Relaxed point defects in TiSn7O16 (Immm)

Each is one defect in a periodic cell, named by the atoms that it adds and removes. Nearby atoms may have rearranged, and its site needn't be the most stable one. Unless it was free, the lattice is the bulk crystal's, which may come from another functional.

Mo in place of one Sn atom (MoO64Sn27Ti4, atomic moments summing to 1.9 μB), loosely relaxed in r2SCAN:
96
Lattice="-6.7002 6.7077 0 6.7002 6.7077 0 0 0 -12.6912" pbc="T T T"
O -1.312 3.357 -12.689
O 1.312 3.357 -12.69
O -4.703 6.707 -12.685
O 4.703 6.707 -12.685
Sn -3.35 10.06 -12.689
O -1.312 10.057 -12.689
O 1.312 10.057 -12.689
Sn 3.35 10.061 -12.69
Ti 0 0 -12.644
O 0.001 1.287 -11.174
O 0 5.435 -11.18
O 0 7.978 -11.18
O 0.001 12.127 -11.172
Sn 0 3.367 -11.113
O -3.358 4.659 -11.09
O 3.358 4.659 -11.09
Sn -3.354 6.706 -11.124
Sn 3.353 6.707 -11.123
O -3.358 8.754 -11.09
O 3.358 8.755 -11.09
Sn 0 10.046 -11.112
Mo 6.7 6.707 -9.559
Sn -3.35 3.352 -9.487
O -1.304 3.369 -9.519
O 1.304 3.369 -9.519
O -4.7 6.707 -9.531
O -2.063 6.707 -9.516
Sn 0 6.707 -9.547
O 2.063 6.707 -9.515
O 4.7 6.707 -9.532
O -1.304 10.044 -9.519
O 1.305 10.044 -9.519
Sn -3.35 10.06 -9.487
O -0.001 1.29 -7.969
O -0.001 12.123 -7.968
Sn 0 3.339 -7.921
O -3.361 4.633 -7.858
O 3.362 4.633 -7.858
O 0 5.399 -7.946
Sn -3.37 6.706 -7.923
Sn 3.371 6.706 -7.924
O 0 8.014 -7.946
O -3.362 8.78 -7.858
O 3.362 8.78 -7.859
Sn 0 10.074 -7.921
O -2.042 6.706 -6.354
Sn 0.001 6.706 -6.351
O 2.042 6.707 -6.353
Sn 0 13.413 -6.352
O -1.349 3.347 -6.348
O 1.349 3.347 -6.349
Ti -3.349 3.352 -6.344
O -4.663 6.707 -6.34
O 4.663 6.706 -6.34
Ti -3.349 10.061 -6.344
O -1.349 10.066 -6.348
O 1.349 10.065 -6.348
Sn 0.001 3.35 -4.776
O -3.344 4.63 -4.838
O 3.344 4.63 -4.838
O 0 5.401 -4.751
Sn -3.343 6.706 -4.77
Sn 3.344 6.706 -4.77
O 0 8.011 -4.751
O -3.344 8.783 -4.838
O 3.345 8.783 -4.838
Sn 0.001 10.062 -4.776
O 0 1.302 -4.747
O 0 12.11 -4.746
Sn -3.35 3.352 -3.203
O -1.303 3.355 -3.175
O 1.303 3.355 -3.174
O -4.648 6.707 -3.178
O -2.046 6.707 -3.17
O 2.046 6.707 -3.17
O 4.649 6.707 -3.178
Sn -3.35 10.06 -3.203
O -1.303 10.058 -3.174
O 1.303 10.057 -3.174
Sn 0 6.706 -3.143
Sn 0 13.414 -3.131
Sn 0 3.337 -1.576
O -3.355 4.657 -1.597
O 3.355 4.657 -1.597
Sn -3.359 6.706 -1.57
Sn 3.359 6.706 -1.571
O -3.355 8.755 -1.597
O 3.355 8.755 -1.597
Sn 0 10.077 -1.576
O 0 1.275 -1.511
O 0 5.424 -1.509
O 0 7.989 -1.508
O 0 12.139 -1.51
O -2.004 6.706 -0.003
Ti 0 6.707 -0.017
O 2.005 6.707 -0.003

Mo in place of one Sn atom (MoO64Sn27Ti4, charge -1, atomic moments summing to 1 μB), loosely relaxed in r2SCAN:
96
Lattice="-6.7002 6.7077 0 6.7002 6.7077 0 0 0 -12.6912" pbc="T T T"
Sn -3.35 3.353 -12.684
O -1.313 3.367 -12.685
O 1.313 3.368 -12.685
Sn 3.35 3.354 -12.685
O -4.7 6.706 -12.672
O 4.7 6.707 -12.67
O -1.313 10.049 -12.684
O 1.313 10.048 -12.685
Ti 0 0.002 -12.61
O 0.002 1.312 -11.153
O 0 5.435 -11.161
O 0 7.979 -11.161
Sn -0.001 3.381 -11.103
O -3.359 4.657 -11.082
O 3.359 4.658 -11.082
Sn -3.344 6.706 -11.116
Sn 3.343 6.707 -11.117
O -3.359 8.756 -11.084
O 3.358 8.756 -11.083
Sn 0 10.034 -11.103
O 0.002 12.103 -11.148
Mo 6.699 6.706 -9.572
O -1.305 3.374 -9.504
O 1.305 3.374 -9.505
O -4.697 6.708 -9.525
O -2.059 6.707 -9.51
Sn -0.001 6.707 -9.538
O 2.058 6.707 -9.51
O 4.697 6.708 -9.527
O -1.305 10.038 -9.503
O 1.305 10.038 -9.505
Sn -3.35 10.059 -9.474
Sn 3.35 10.06 -9.473
O 0 1.285 -7.956
O -0.001 12.126 -7.955
Sn -0.001 3.34 -7.908
O -3.369 4.64 -7.859
O 3.368 4.64 -7.86
O 0 5.399 -7.936
Sn -3.363 6.706 -7.919
Sn 3.364 6.707 -7.919
O 0 8.013 -7.935
O -3.37 8.772 -7.859
O 3.368 8.772 -7.859
Sn 0.001 10.071 -7.907
Ti -3.349 3.352 -6.336
O -1.346 3.35 -6.34
O 1.347 3.351 -6.34
O -4.662 6.706 -6.336
O -2.041 6.707 -6.345
Sn 0 6.705 -6.344
O 2.042 6.705 -6.345
O 4.663 6.706 -6.336
Ti -3.349 10.061 -6.336
O -1.347 10.062 -6.34
O 1.347 10.062 -6.34
Sn 0 13.412 -6.333
Sn 0 3.35 -4.771
O -3.345 4.637 -4.821
O 3.347 4.637 -4.82
Sn -3.34 6.706 -4.76
Sn 3.34 6.707 -4.76
O -3.346 8.776 -4.822
O 3.346 8.775 -4.821
Sn 0.001 10.061 -4.772
O 0.001 1.303 -4.737
O 0.001 5.403 -4.745
O 0.001 8.008 -4.745
O 0 12.109 -4.736
Sn -3.35 3.352 -3.202
O -1.304 3.361 -3.173
O 1.305 3.362 -3.174
O -4.648 6.707 -3.17
O -2.045 6.707 -3.159
O 2.046 6.707 -3.157
O 4.648 6.707 -3.17
Sn -3.35 10.059 -3.2
O -1.304 10.051 -3.174
O 1.305 10.05 -3.173
Sn -6.7 6.706 -3.119
Sn 0 6.707 -3.134
Sn 0 3.335 -1.576
O -3.362 4.657 -1.591
O 3.363 4.658 -1.591
Sn -3.363 6.706 -1.564
Sn 3.365 6.707 -1.562
O -3.362 8.756 -1.59
O 3.362 8.756 -1.59
Sn 0 10.08 -1.575
O 0 1.283 -1.517
O -0.001 5.421 -1.513
O -0.001 7.993 -1.512
O -0.001 12.131 -1.518
O -2.008 6.706 0.001
Ti 0 6.708 -0.014
O 2.007 6.707 0.001

Mo in place of one Sn atom (MoO64Sn27Ti4, charge +1, atomic moments summing to 0.9 μB), loosely relaxed in r2SCAN:
96
Lattice="-6.7002 6.7077 0 6.7002 6.7077 0 0 0 -12.6912" pbc="T T T"
O 0.019 1.283 -11.191
O 3.352 4.619 -11.16
O 0.019 5.422 -11.191
O -0.014 7.991 -11.191
O -3.348 8.794 -11.16
O -0.014 12.13 -11.191
Sn -0.003 3.352 -11.107
O -3.348 4.652 -11.097
Sn -3.348 6.7 -11.13
Sn 3.352 6.713 -11.129
O 3.352 8.761 -11.098
Sn 0.007 10.06 -11.107
Sn -6.698 6.706 -9.553
Sn 0.003 6.706 -9.553
Sn -3.347 3.352 -9.485
O -1.298 3.353 -9.52
O 1.312 3.353 -9.531
O -4.647 6.732 -9.533
O -2.049 6.732 -9.533
O 2.053 6.68 -9.533
O 4.652 6.681 -9.533
Sn -3.347 10.06 -9.475
O -1.307 10.06 -9.531
O 1.303 10.06 -9.521
O -0.003 1.303 -7.951
O -0.003 5.401 -7.951
O 0.008 8.011 -7.951
O 0.008 12.109 -7.951
Sn 0.001 3.352 -7.914
O -3.348 4.633 -7.861
O 3.353 4.632 -7.857
Sn -3.347 6.704 -7.923
Sn 3.353 6.708 -7.923
O -3.348 8.78 -7.857
O 3.352 8.779 -7.861
Sn 0.005 10.06 -7.915
Ti -3.348 3.352 -6.348
O -1.35 3.352 -6.347
O 1.352 3.352 -6.347
Sn -6.697 6.706 -6.347
O -4.659 6.71 -6.347
O -2.035 6.71 -6.347
Sn 0.003 6.706 -6.347
O 2.041 6.703 -6.347
O 4.665 6.703 -6.347
Ti -3.347 10.06 -6.347
O -1.346 10.06 -6.347
O 1.354 10.06 -6.347
Sn 0 3.352 -4.781
O -3.348 4.633 -4.833
O 3.353 4.632 -4.837
Sn -3.347 6.705 -4.771
Sn 3.353 6.708 -4.771
O -3.348 8.78 -4.837
O 3.352 8.78 -4.833
Sn 0.005 10.06 -4.779
O -0.003 1.303 -4.743
O -0.003 5.401 -4.743
O 0.008 8.011 -4.743
O 0.007 12.109 -4.743
Sn -3.348 3.353 -3.21
O -1.298 3.353 -3.174
O 1.312 3.353 -3.163
O -4.647 6.732 -3.161
O -2.049 6.733 -3.161
O 2.053 6.681 -3.162
O 4.652 6.68 -3.161
Sn -3.348 10.06 -3.22
O -1.307 10.06 -3.163
O 1.303 10.06 -3.174
Sn -6.698 6.706 -3.142
Sn 0.002 6.706 -3.142
Sn -0.003 3.352 -1.587
O -3.348 4.652 -1.597
Sn -3.348 6.7 -1.564
Sn 3.352 6.714 -1.565
O 3.352 8.761 -1.597
Sn 0.007 10.06 -1.587
O 0.019 1.284 -1.504
O 3.352 4.619 -1.534
O 0.019 5.421 -1.503
O -0.014 7.991 -1.503
O -3.348 8.794 -1.534
O -0.014 12.13 -1.503
Sn -3.348 3.353 -0.002
O -1.283 3.353 -0.002
O 1.406 3.352 -0.001
Ti -6.699 6.706 -0.002
O -4.698 6.699 -0.002
O -1.997 6.7 -0.002
Ti 0.001 6.707 -0.002
O 2.003 6.714 -0.002
O 4.702 6.714 -0.002
Mo -3.349 10.061 -0.001
O -1.401 10.06 -0.002
O 1.288 10.061 -0.002

Ag in place of one Sn atom (AgO64Sn27Ti4, charge -3), loosely relaxed in r2SCAN:
96
Lattice="-6.7002 6.7077 0 6.7002 6.7077 0 0 0 -12.6912" pbc="T T T"
Ti -6.698 6.707 -12.681
Ti -0.004 6.707 -12.68
O -0.061 1.293 -11.229
O 0.057 5.415 -11.227
O 0.056 8 -11.226
O -0.06 12.122 -11.23
Sn -0.001 3.355 -11.12
O -3.352 4.632 -11.102
O 3.349 4.665 -11.116
Sn -3.351 6.707 -11.103
Sn 3.348 6.707 -11.131
O -3.35 8.783 -11.101
O 3.351 8.75 -11.116
Sn -0.001 10.06 -11.12
O -4.756 6.708 -9.707
O -1.95 6.705 -9.702
Sn -0.003 6.708 -9.559
O 2.04 6.707 -9.55
O 4.656 6.707 -9.551
Sn 6.698 6.707 -9.559
O 1.295 3.35 -9.532
O -1.296 3.357 -9.531
Sn 3.349 3.384 -9.489
Sn 3.349 10.032 -9.488
O -1.296 10.059 -9.531
O 1.295 10.065 -9.532
O -0.038 1.309 -7.946
Sn 0 3.354 -7.909
O 3.349 4.695 -7.901
O 0.039 5.398 -7.946
Ag -3.36 6.708 -7.943
Sn 3.348 6.708 -7.924
O 0.038 8.017 -7.946
O 3.35 8.72 -7.902
Sn 0.001 10.062 -7.909
O -0.037 12.106 -7.946
O -3.351 4.473 -7.829
O -3.35 8.942 -7.83
Ti -3.349 3.423 -6.368
Ti -3.349 9.992 -6.367
O 1.336 3.346 -6.333
O -1.336 3.362 -6.333
Sn 0.002 6.708 -6.329
O 2.035 6.708 -6.338
O 4.664 6.707 -6.339
Sn 6.698 6.708 -6.33
O -1.335 10.054 -6.334
O 1.336 10.069 -6.333
O -4.762 6.708 -6.157
O -1.939 6.708 -6.164
Sn 0 3.353 -4.77
O -3.348 4.614 -4.8
O 3.35 4.666 -4.803
Sn -3.347 6.708 -4.787
Sn 3.352 6.708 -4.764
O 3.35 8.749 -4.803
O -3.348 8.801 -4.8
Sn 0.001 10.062 -4.77
O -0.084 1.319 -4.706
O 0.082 5.388 -4.704
O 0.082 8.027 -4.704
O -0.083 12.096 -4.706
O 1.302 3.33 -3.158
O -1.302 3.376 -3.158
Sn 3.35 3.38 -3.216
O -1.302 10.04 -3.158
Sn 3.35 10.035 -3.216
O 1.303 10.086 -3.157
Sn -6.698 6.707 -3.135
O -4.654 6.707 -3.15
O -2.044 6.707 -3.148
Sn 0 6.708 -3.133
O 2.051 6.707 -3.145
O 4.651 6.707 -3.143
Sn -0.001 3.354 -1.577
O -3.351 4.652 -1.605
O 3.35 4.654 -1.587
Sn -3.35 6.707 -1.572
Sn 3.35 6.707 -1.568
O -3.35 8.763 -1.606
O 3.35 8.761 -1.588
Sn 0 10.061 -1.577
O -0.014 1.284 -1.512
O 0.014 5.423 -1.513
O 0.014 7.992 -1.513
O -0.013 12.13 -1.512
O 1.312 3.337 -0.007
Sn -3.351 3.368 -0.005
O -1.313 3.37 -0.007
O -4.704 6.708 -0.02
O -1.999 6.707 -0.019
O 2.011 6.708 -0.013
O 4.688 6.707 -0.012
Sn -3.351 10.046 -0.004
O -1.313 10.045 -0.008
O 1.312 10.076 -0.007

Ag in place of one Sn atom (AgO64Sn27Ti4, charge -1, atomic moments summing to 1.9 μB), relaxed in r2SCAN:
96
Lattice="-6.7002 6.7077 0 6.7002 6.7077 0 0 0 -12.6912" pbc="T T T"
Ti 0 0.004 -12.628
O 0 1.324 -11.294
O 0 12.093 -11.294
O 0 5.434 -11.184
O 0 7.98 -11.185
Sn 0 3.371 -11.118
O -3.343 4.653 -11.097
O 3.343 4.654 -11.097
Sn -3.354 6.707 -11.119
Sn 3.354 6.707 -11.119
O -3.343 8.76 -11.098
O 3.343 8.76 -11.098
Sn 0 10.048 -11.119
Ag 0 0 -9.549
O -1.302 3.362 -9.521
O 1.302 3.362 -9.521
O -4.605 6.708 -9.519
O -2.036 6.708 -9.515
Sn 0 6.706 -9.547
O 2.036 6.708 -9.515
O 4.605 6.708 -9.519
O -1.302 10.049 -9.522
O 1.302 10.05 -9.522
Sn -3.35 10.06 -9.489
Sn 3.35 10.06 -9.489
O 0 1.33 -7.866
Sn 0 3.343 -7.915
O -3.346 4.626 -7.851
O 3.346 4.626 -7.852
O 0 5.396 -7.941
Sn -3.365 6.705 -7.922
Sn 3.366 6.706 -7.922
O 0 8.015 -7.94
O -3.346 8.787 -7.85
O 3.346 8.787 -7.85
Sn 0 10.067 -7.915
O 0 12.081 -7.868
O -1.353 3.368 -6.337
O 1.353 3.368 -6.337
O -4.654 6.706 -6.331
O -2.037 6.706 -6.35
Sn 0 6.705 -6.347
O 2.037 6.706 -6.35
O 4.654 6.705 -6.331
O -1.353 10.044 -6.337
O 1.353 10.044 -6.337
Ti -3.35 10.058 -6.35
Ti 3.35 10.058 -6.35
Sn 0 13.412 -6.34
Sn 0 3.349 -4.775
O -3.351 4.631 -4.833
O 3.351 4.631 -4.833
Sn -3.344 6.705 -4.769
Sn 3.344 6.705 -4.769
O -3.35 8.781 -4.834
O 3.35 8.781 -4.834
Sn 0 10.06 -4.776
O 0.001 1.304 -4.735
O 0 5.403 -4.746
O 0 8.008 -4.746
O 0.001 12.107 -4.734
O -1.304 3.364 -3.177
O 1.304 3.364 -3.176
O -4.644 6.708 -3.177
O -2.045 6.707 -3.169
O 2.045 6.707 -3.169
O 4.644 6.708 -3.178
O -1.303 10.047 -3.176
O 1.304 10.046 -3.176
Sn -3.35 10.059 -3.208
Sn 3.35 10.059 -3.208
Sn 0 -0.001 -3.128
Sn 0 6.705 -3.139
Sn 0 3.336 -1.579
O -3.355 4.656 -1.604
O 3.356 4.656 -1.604
Sn -3.356 6.706 -1.569
Sn 3.356 6.706 -1.569
O -3.355 8.757 -1.604
O 3.356 8.757 -1.604
Sn 0 10.08 -1.577
O 0 1.283 -1.53
O 0 5.424 -1.514
O 0 7.99 -1.513
O 0 12.131 -1.533
Sn -3.35 3.353 -0.004
O -1.315 3.379 -0.007
O 1.315 3.379 -0.007
Sn 3.35 3.353 -0.004
O -4.683 6.707 -0.004
O -1.998 6.707 -0.003
Ti 0 6.713 -0.01
O 1.998 6.707 -0.003
O 4.684 6.707 -0.004
O -1.316 10.035 -0.007
O 1.316 10.035 -0.007

Ag in place of one Sn atom (AgO64Sn27Ti4, charge -2, atomic moments summing to 1 μB), loosely relaxed in r2SCAN:
96
Lattice="-6.7002 6.7077 0 6.7002 6.7077 0 0 0 -12.6912" pbc="T T T"
Ti -6.697 6.708 -12.682
Ti -0.005 6.708 -12.682
O -0.024 1.285 -11.208
O 0.023 5.422 -11.208
O 0.021 7.993 -11.208
O -0.023 12.13 -11.208
Sn -0.001 3.354 -11.118
O -3.353 4.638 -11.095
O 3.348 4.667 -11.12
Sn -3.352 6.708 -11.107
Sn 3.349 6.708 -11.129
O 3.35 8.748 -11.12
O -3.35 8.778 -11.095
Sn -0.001 10.062 -11.118
Sn -6.691 6.708 -9.552
O -4.702 6.71 -9.617
O -2.001 6.706 -9.618
Sn -0.012 6.708 -9.552
O -1.298 3.347 -9.529
O 1.295 3.361 -9.529
Sn 3.349 3.402 -9.493
O 2.036 6.709 -9.547
O 4.661 6.707 -9.547
Sn 3.349 10.013 -9.493
O -1.297 10.07 -9.529
O 1.295 10.052 -9.529
O -0.021 1.308 -7.947
Sn -0.002 3.354 -7.909
O 3.348 4.704 -7.894
O 0.019 5.4 -7.947
Ag -3.351 6.708 -7.944
Sn 3.349 6.708 -7.919
O 0.015 8.015 -7.947
O 3.35 8.712 -7.895
Sn -0.001 10.062 -7.909
O -0.019 12.108 -7.947
O -3.353 4.443 -7.828
O -3.35 8.973 -7.828
Ti -3.351 3.399 -6.367
Ti -3.351 10.017 -6.366
O -1.338 3.348 -6.333
O 1.336 3.36 -6.333
Sn -6.691 6.708 -6.339
O -4.704 6.711 -6.269
O -1.999 6.705 -6.268
Sn -0.012 6.707 -6.338
O 2.024 6.709 -6.333
O 4.673 6.707 -6.333
O -1.338 10.07 -6.333
O 1.336 10.053 -6.333
Sn -0.001 3.354 -4.771
O -3.353 4.616 -4.812
O 3.348 4.667 -4.802
Sn -3.352 6.708 -4.791
Sn 3.349 6.708 -4.766
O 3.349 8.749 -4.802
O -3.35 8.799 -4.812
Sn -0.001 10.062 -4.771
O -0.026 1.311 -4.722
O 0.025 5.397 -4.722
O 0.022 8.018 -4.722
O -0.023 12.105 -4.722
O 1.299 3.35 -3.16
O -1.302 3.358 -3.161
Sn 3.349 3.381 -3.214
O -4.654 6.708 -3.166
O -2.049 6.707 -3.166
Sn 3.349 10.035 -3.214
O -1.302 10.059 -3.161
O 1.299 10.064 -3.16
Sn 0.001 0 -3.136
Sn -0.004 6.708 -3.137
O 2.043 6.709 -3.149
O 4.655 6.707 -3.149
Sn -0.002 3.354 -1.575
O -3.352 4.654 -1.608
O 3.348 4.657 -1.587
Sn -3.351 6.708 -1.577
Sn 3.349 6.708 -1.567
O -3.35 8.761 -1.608
O 3.35 8.759 -1.587
Sn -0.002 10.061 -1.575
O -0.001 1.281 -1.507
O -0.002 5.427 -1.507
O -0.003 7.988 -1.507
O 0.001 12.134 -1.507
O 1.31 3.348 -0.004
Sn -3.352 3.369 -0.005
O -1.313 3.36 -0.004
O -4.699 6.709 -0.011
O -2.004 6.707 -0.01
O 2.001 6.709 -0.008
O 4.697 6.707 -0.008
Sn -3.352 10.046 -0.005
O -1.313 10.057 -0.004
O 1.31 10.066 -0.004

Ag in place of one Sn atom (AgO64Sn27Ti4, atomic moments summing to 0.9 μB), relaxed in r2SCAN:
96
Lattice="-6.7002 6.7077 0 6.7002 6.7077 0 0 0 -12.6912" pbc="T T T"
O -4.7 6.696 -12.689
O -1.999 6.697 -12.689
O 0.007 1.272 -11.181
O 0.007 5.422 -11.192
O -0.005 7.979 -11.181
O -0.006 12.13 -11.193
Sn 0.024 3.346 -11.112
O -3.349 4.641 -11.099
O 3.351 4.619 -11.106
Sn -3.348 6.684 -11.116
Sn 3.353 6.689 -11.146
O 3.351 8.744 -11.106
Sn -0.022 10.054 -11.11
O -3.349 8.699 -11.009
Sn 0.001 6.692 -9.554
Sn 0.001 13.399 -9.555
O -1.299 3.346 -9.527
O 1.302 3.357 -9.51
O -4.655 6.669 -9.511
O -2.043 6.669 -9.51
O 2.053 6.674 -9.539
O 4.649 6.675 -9.537
Sn -3.35 10.03 -9.484
Sn 3.351 10.044 -9.494
O -1.302 10.065 -9.51
O 1.302 10.054 -9.527
O -0.008 1.296 -7.954
O 0.01 8.004 -7.954
Sn -0.005 3.347 -7.917
O -3.349 4.617 -7.86
O 3.351 4.62 -7.865
O 0 5.396 -7.943
Sn -3.349 6.691 -7.919
Sn 3.351 6.692 -7.934
O 3.351 8.769 -7.864
Sn 0.008 10.055 -7.919
O 0.002 12.104 -7.943
O -3.349 8.766 -7.843
O -1.354 3.351 -6.35
O 2.039 6.707 -6.357
O 4.663 6.706 -6.357
Ti -3.349 10.059 -6.351
O -1.344 10.059 -6.35
O 1.355 10.059 -6.35
Ti 3.35 10.059 -6.351
O 1.345 3.351 -6.35
O -4.661 6.704 -6.343
O -2.037 6.704 -6.343
Sn 0.001 6.704 -6.35
Sn 0.002 13.412 -6.349
O 3.35 4.644 -4.858
O 0 1.306 -4.757
Sn -0.005 3.355 -4.782
O -3.349 4.642 -4.837
Sn -3.349 6.719 -4.767
Sn 3.351 6.719 -4.781
O 0.001 8.014 -4.757
O -3.349 8.792 -4.836
O 3.351 8.794 -4.842
Sn 0.007 10.063 -4.782
O -0.007 5.405 -4.746
O 0.01 12.113 -4.745
O 1.303 3.345 -3.191
Sn -3.349 3.367 -3.207
O -1.3 3.357 -3.174
Sn 3.35 3.381 -3.216
O -4.646 6.737 -3.162
O -2.051 6.738 -3.163
O 2.046 6.744 -3.189
O 4.657 6.741 -3.19
O -1.301 10.055 -3.189
O 1.301 10.064 -3.173
Sn 0.002 0.012 -3.145
Sn 0.001 6.718 -3.147
O 3.344 4.712 -1.691
Sn 0.024 3.357 -1.589
O -3.349 4.666 -1.595
Sn -3.348 6.722 -1.554
Sn 3.353 6.726 -1.583
O -3.35 8.794 -1.592
O 3.351 8.771 -1.601
Sn -0.021 10.066 -1.588
O 0.008 1.282 -1.509
O 0.007 5.432 -1.521
O -0.006 7.989 -1.509
O -0.005 12.14 -1.52
Sn -3.349 3.352 -0.004
O -1.281 3.352 -0.005
O 1.345 3.354 -0.004
Ag 3.349 3.353 -0.003
Ti -6.698 6.706 -0.005
Ti 0.004 6.706 -0.006
O 1.999 6.716 -0.011
O 4.702 6.714 -0.011
O -1.344 10.06 -0.004
O 1.283 10.059 -0.004

Ag in place of one Sn atom (AgO128Sn55Ti8, charge +1), relaxed in r2SCAN:
192
Lattice="0 -13.4153 0 0 -6.7077 -12.6912 13.4004 -6.7077 0" pbc="T T T"
O 8.009 -23.47 -12.688
Sn 10.051 -23.477 -12.689
O 12.092 -23.484 -12.687
O 2.003 -20.123 -12.685
O 4.698 -20.124 -12.686
O 8.696 -20.123 -12.686
O 1.314 -16.772 -12.689
Sn 3.351 -16.769 -12.69
O 5.387 -16.771 -12.69
O 8.009 -16.776 -12.688
Sn 10.051 -16.77 -12.689
O 12.092 -16.763 -12.688
O 2.003 -13.415 -12.689
O 4.698 -13.415 -12.689
O 11.406 -13.416 -12.686
O 1.314 -10.06 -12.69
O 5.386 -10.059 -12.689
O 6.678 -21.396 -11.167
O 0.023 -18.851 -11.167
O 6.676 -18.849 -11.167
O 0.006 -14.695 -11.181
O 6.695 -14.694 -11.181
O 0.005 -12.137 -11.181
O 6.695 -12.136 -11.181
O 0.024 -7.982 -11.166
O 10.051 -22.172 -11.091
Sn 3.351 -20.124 -11.125
Sn 10.055 -20.123 -11.122
O 3.353 -18.083 -11.094
O 10.052 -18.075 -11.091
Sn 0.004 -16.769 -11.111
Sn 6.697 -16.768 -11.111
O 3.35 -15.468 -11.088
O 10.05 -15.464 -11.091
Sn 3.35 -13.416 -11.121
Sn 10.046 -13.416 -11.122
O 3.351 -11.363 -11.088
O 10.05 -11.368 -11.091
Sn 0.003 -10.063 -11.111
Sn 6.697 -10.062 -11.111
O 3.348 -8.749 -11.095
Sn 0.002 -13.416 -9.551
Sn 6.699 -13.415 -9.551
O 12.101 -23.479 -9.515
O 4.631 -20.133 -9.49
Sn 6.716 -20.123 -9.539
O 8.755 -20.123 -9.516
O 11.359 -20.123 -9.519
O 1.308 -16.776 -9.514
Sn 3.35 -16.784 -9.498
O 5.393 -16.773 -9.514
O 8 -16.771 -9.515
Sn 10.05 -16.77 -9.484
O 12.101 -16.767 -9.515
O 2.053 -13.416 -9.512
O 4.648 -13.415 -9.512
O 8.742 -13.416 -9.519
O 11.346 -13.416 -9.516
Sn 13.385 -13.416 -9.539
O 1.308 -10.058 -9.514
O 5.393 -10.055 -9.514
O 8 -10.06 -9.515
Sn 10.05 -10.062 -9.484
Sn 3.351 -10.047 -9.498
O 2.069 -6.701 -9.49
O 10.053 -22.198 -7.852
Sn 10.061 -20.122 -7.922
O 6.699 -18.817 -7.944
O 3.355 -18.09 -7.864
O 10.054 -18.048 -7.852
Sn 0.003 -16.768 -7.913
Sn 6.696 -16.766 -7.913
O 10.047 -15.49 -7.852
O 0.009 -14.721 -7.943
O 6.692 -14.719 -7.942
Sn 3.35 -13.415 -7.923
Sn 10.04 -13.416 -7.921
O 0.009 -12.112 -7.943
O 6.691 -12.11 -7.943
O 13.395 -12.111 -7.943
O 10.047 -11.341 -7.852
Sn 0.004 -10.066 -7.913
Sn 6.697 -10.064 -7.913
O 3.345 -8.741 -7.864
O 0.002 -8.014 -7.943
O 6.706 -8.013 -7.943
Ag 3.35 -6.707 -7.918
O 3.35 -15.535 -7.847
O 3.351 -11.295 -7.846
Sn 6.719 -20.122 -6.359
O 2.045 -13.416 -6.352
O 4.655 -13.415 -6.352
Sn 13.382 -13.417 -6.359
O 2.063 -6.7 -6.372
O 4.637 -6.714 -6.372
O 8.747 -20.122 -6.345
O 11.368 -20.123 -6.343
O 1.359 -16.779 -6.345
Ti 3.35 -16.774 -6.31
O 5.342 -16.775 -6.344
O 8.045 -16.772 -6.345
Ti 10.05 -16.769 -6.345
O 12.056 -16.766 -6.345
Sn 0.002 -13.416 -6.345
Sn 6.699 -13.415 -6.345
O 8.733 -13.415 -6.343
O 11.354 -13.417 -6.345
O 1.359 -10.057 -6.344
Ti 3.35 -10.058 -6.309
O 5.341 -10.052 -6.345
O 8.045 -10.059 -6.344
Ti 10.05 -10.062 -6.345
O 12.056 -10.064 -6.344
Sn 10.057 -20.123 -4.766
O 6.668 -18.824 -4.763
O 10.052 -18.049 -4.836
Sn 6.696 -16.767 -4.778
O 3.35 -15.498 -4.838
O 10.049 -15.49 -4.837
Sn 3.35 -13.416 -4.771
Sn 10.044 -13.416 -4.766
O 3.351 -11.333 -4.837
O 10.05 -11.342 -4.837
Sn 0.004 -10.064 -4.778
Sn 6.696 -10.062 -4.778
O 3.348 -8.773 -4.829
O 10.051 -8.782 -4.837
O 0.033 -8.007 -4.762
O 6.669 -8.006 -4.763
Sn 3.35 -6.708 -4.758
O 0.032 -5.41 -4.763
O 3.352 -4.643 -4.83
Sn 0.004 -3.353 -4.778
O 0.011 -14.721 -4.748
O 6.691 -14.719 -4.748
O 0.01 -12.112 -4.748
O 6.689 -12.11 -4.748
O 11.357 -20.123 -3.169
Sn 3.35 -16.773 -3.194
O 5.394 -16.772 -3.174
O 7.999 -16.777 -3.177
Sn 10.05 -16.769 -3.205
O 12.102 -16.762 -3.177
O 2.052 -13.416 -3.175
O 4.649 -13.415 -3.175
O 8.744 -13.415 -3.169
O 11.357 -13.416 -3.177
O 1.307 -10.059 -3.174
Sn 3.35 -10.057 -3.194
O 5.394 -10.058 -3.175
O 7.999 -10.054 -3.177
Sn 10.05 -10.062 -3.206
O 12.102 -10.07 -3.177
O 2.049 -6.708 -3.175
O 4.652 -6.707 -3.175
O 8.744 -6.707 -3.176
O 1.307 -3.358 -3.175
Sn 0.003 -13.416 -3.139
Sn 6.697 -13.415 -3.14
Sn 0.001 -6.709 -3.142
Sn 6.699 -6.707 -3.142
O 10.051 -18.074 -1.598
Sn 6.698 -16.77 -1.576
O 3.35 -15.464 -1.597
O 10.05 -15.464 -1.598
Sn 3.35 -13.415 -1.567
Sn 10.05 -13.415 -1.568
O 3.351 -11.367 -1.597
O 10.05 -11.367 -1.598
Sn 0.002 -10.061 -1.575
Sn 6.699 -10.059 -1.576
O 3.35 -8.754 -1.594
O 10.052 -8.757 -1.599
Sn 3.35 -6.707 -1.565
Sn 10.051 -6.708 -1.568
O 3.35 -4.661 -1.595
Sn 0.002 -3.356 -1.576
O 6.695 -14.694 -1.506
O 0.006 -12.137 -1.506
O 6.694 -12.135 -1.506
O 0.004 -7.987 -1.51
O 6.697 -7.985 -1.51
O 0.004 -5.43 -1.511
O 6.696 -5.429 -1.511
O 0.006 -1.28 -1.506
Ti 6.702 -13.414 -0.004
O 11.402 -13.416 -0.001
Ti 0 -6.709 0.001
Ti 6.7 -6.707 0.001
O 8.699 -6.708 -0.001
Sn 3.35 -3.354 0.001
Ti -0.001 -0.002 -0.004
